Relaxed structures: Im-3m Ta(100) on P4/nmm AgLaOS(001)

8 cells of Ta(100) on 5 of AgLaOS(001), with [011] along [120]; the film is strained by −2.8% and −2.8% in the plane and +3.9% along its normal. The learned potential PET-MAD placed the film on the substrate, for up to three pairs of terminations. DFT then relaxed up to 6 Å on each side of the interface, with the rest of the substrate held and the rest of the film rigid, and the same atoms of each slab alone.

The interface (Ag20La20O20S20Ta56), relaxed in r2SCAN+rVV10:
136
Lattice="4.0521 8.1043 0 -8.1043 4.0521 0 0 0 43.2" pbc="T T F"
Ag -4.05 4.048 7.155
Ag 0.002 4.048 7.155
Ag -4.05 8.1 7.155
Ag 0.002 8.1 7.155
Ag -4.05 12.152 7.155
S -0.01 2.021 8.358
S -4.062 6.073 8.358
S -0.01 6.073 8.358
S -4.062 10.125 8.358
S -0.01 10.125 8.358
La -6.08 4.052 10.008
La -2.028 4.052 10.008
La 2.024 4.052 10.008
La -2.028 8.104 10.008
La 2.024 8.104 10.008
O -2.027 2.026 11.224
O -4.053 4.051 11.198
O -0.001 4.051 11.198
O -6.079 6.078 11.224
O -2.027 6.078 11.224
O 2.025 6.078 11.224
O -4.053 8.103 11.198
O -0.001 8.103 11.198
O 4.051 8.103 11.198
O -2.027 10.13 11.224
La -4.052 2.026 12.454
La 0 2.026 12.454
La -4.052 6.078 12.454
La 0 6.078 12.454
La -4.052 10.13 12.454
S -6.078 4.052 13.989
S -2.026 4.052 13.989
S 2.026 4.052 13.989
S -2.026 8.104 13.989
S 2.026 8.104 13.989
Ag 0 0 15.727
Ag -2.026 2.026 15.727
Ag -4.052 4.052 15.727
Ag 0 4.052 15.727
Ag -6.078 6.078 15.727
Ag -2.026 6.078 15.727
Ag 2.026 6.078 15.727
Ag -4.052 8.104 15.727
Ag 0 8.104 15.727
Ag -2.026 10.13 15.727
S -4.052 2.026 17.465
S 0 2.026 17.465
S -4.052 6.078 17.465
S 0 6.078 17.465
S -4.052 10.13 17.465
La -6.078 4.052 19
La -2.026 4.052 19
La 2.026 4.052 19
La -2.026 8.104 19
La 2.026 8.104 19
O -0.038 0.027 20.194
O -4.022 4.018 20.15
O -6.098 6.125 20.185
O -4.037 8.112 20.205
O -2.023 10.105 20.197
O -2.014 2.016 20.319
O 0.005 4.06 20.279
O -2.014 6.069 20.258
O 2.017 6.095 20.318
O -0.009 8.105 20.314
La -4.064 6.032 21.402
La -4.018 10.158 21.391
La -4.063 2.051 21.462
La 0.03 2.059 21.52
La -0.034 6.067 21.534
S -6.118 4.139 22.663
S -4.585 8.133 23.477
S 0.38 4.196 23.742
Ag -2.065 4.062 23.824
Ag -2.437 6.885 24.225
Ag -4.51 3.021 24.378
Ag -5.456 5.868 24.409
S 0.765 7.766 24.367
Ag -3.084 9.967 24.465
S -0.376 0.906 24.964
Ta -0.286 5.836 25.743
Ta -2.511 1.802 25.832
Ta 0.545 3.013 25.929
Ta 2.571 6.957 25.969
Ta -4.493 8.045 26.012
Ta -1.09 8.779 25.961
Ta -6.502 3.941 26.137
Ta -3.375 4.978 26.13
Ta -0.422 0.888 27.7
Ta -4.409 2.876 27.669
Ta -1.392 3.918 27.666
Ta 1.632 4.933 27.696
Ta -5.448 5.977 27.668
Ta -2.357 6.961 27.674
Ta -3.392 9.959 27.677
Ta 0.671 7.901 27.79
Ta -6.448 3.911 29.314
Ta -3.414 4.927 29.317
Ta -4.422 7.962 29.342
Ta -2.392 1.891 29.384
Ta 0.638 2.889 29.355
Ta -0.379 5.911 29.414
Ta 2.694 6.949 29.38
Ta -1.38 8.973 29.37
Ta -0.366 0.872 31.067
Ta -4.418 2.898 31.067
Ta -1.379 3.911 31.067
Ta 1.66 4.924 31.067
Ta -5.431 5.937 31.067
Ta -2.392 6.95 31.067
Ta 0.647 7.963 31.067
Ta -3.405 9.989 31.067
Ta -2.394 1.885 32.796
Ta 0.645 2.898 32.796
Ta -6.446 3.911 32.796
Ta -3.407 4.924 32.796
Ta -0.368 5.937 32.796
Ta 2.671 6.95 32.796
Ta -4.42 7.963 32.796
Ta -1.381 8.976 32.796
Ta -0.369 0.872 34.506
Ta -4.421 2.898 34.506
Ta -1.382 3.911 34.506
Ta 1.657 4.924 34.506
Ta -5.434 5.937 34.506
Ta -2.395 6.95 34.506
Ta 0.644 7.963 34.506
Ta -3.408 9.989 34.506
Ta -2.397 1.887 36.037
Ta 0.642 2.9 36.037
Ta -6.449 3.913 36.037
Ta -3.41 4.926 36.037
Ta -0.371 5.939 36.037
Ta 2.668 6.952 36.037
Ta -4.423 7.965 36.037
Ta -1.384 8.978 36.037

The strained slab of Im-3m Ta(100) alone (Ta56), relaxed in r2SCAN+rVV10:
56
Lattice="4.0521 8.1043 0 -8.1043 4.0521 0 0 0 23.04" pbc="T T F"
Ta -2.353 1.95 6.484
Ta 0.686 2.963 6.484
Ta -6.406 3.976 6.484
Ta -3.366 4.989 6.484
Ta -0.327 6.002 6.484
Ta 2.712 7.015 6.484
Ta -4.379 8.028 6.484
Ta -1.34 9.041 6.484
Ta -0.327 0.936 8.081
Ta -4.379 2.962 8.081
Ta -1.34 3.975 8.081
Ta 1.699 4.989 8.081
Ta -5.392 6.002 8.081
Ta -2.353 7.015 8.081
Ta 0.686 8.028 8.081
Ta -3.366 10.054 8.081
Ta -2.353 1.949 9.766
Ta 0.686 2.962 9.766
Ta -6.405 3.975 9.766
Ta -3.366 4.988 9.766
Ta -0.327 6.001 9.766
Ta 2.712 7.015 9.766
Ta -4.379 8.027 9.766
Ta -1.34 9.04 9.766
Ta -0.327 0.936 11.517
Ta -4.379 2.962 11.517
Ta -1.34 3.975 11.517
Ta 1.7 4.988 11.517
Ta -5.392 6.001 11.517
Ta -2.353 7.014 11.517
Ta 0.687 8.027 11.517
Ta -3.366 10.053 11.517
Ta -2.355 1.949 13.246
Ta 0.685 2.962 13.246
Ta -6.407 3.975 13.246
Ta -3.368 4.988 13.246
Ta -0.328 6.001 13.246
Ta 2.711 7.014 13.246
Ta -4.38 8.027 13.246
Ta -1.341 9.04 13.246
Ta -0.329 0.936 14.956
Ta -4.381 2.962 14.956
Ta -1.342 3.975 14.956
Ta 1.697 4.988 14.956
Ta -5.395 6.001 14.956
Ta -2.355 7.014 14.956
Ta 0.684 8.027 14.956
Ta -3.368 10.053 14.956
Ta -2.357 1.951 16.487
Ta 0.682 2.964 16.487
Ta -6.41 3.977 16.487
Ta -3.37 4.99 16.487
Ta -0.331 6.003 16.487
Ta 2.708 7.016 16.487
Ta -4.383 8.029 16.487
Ta -1.344 9.042 16.487
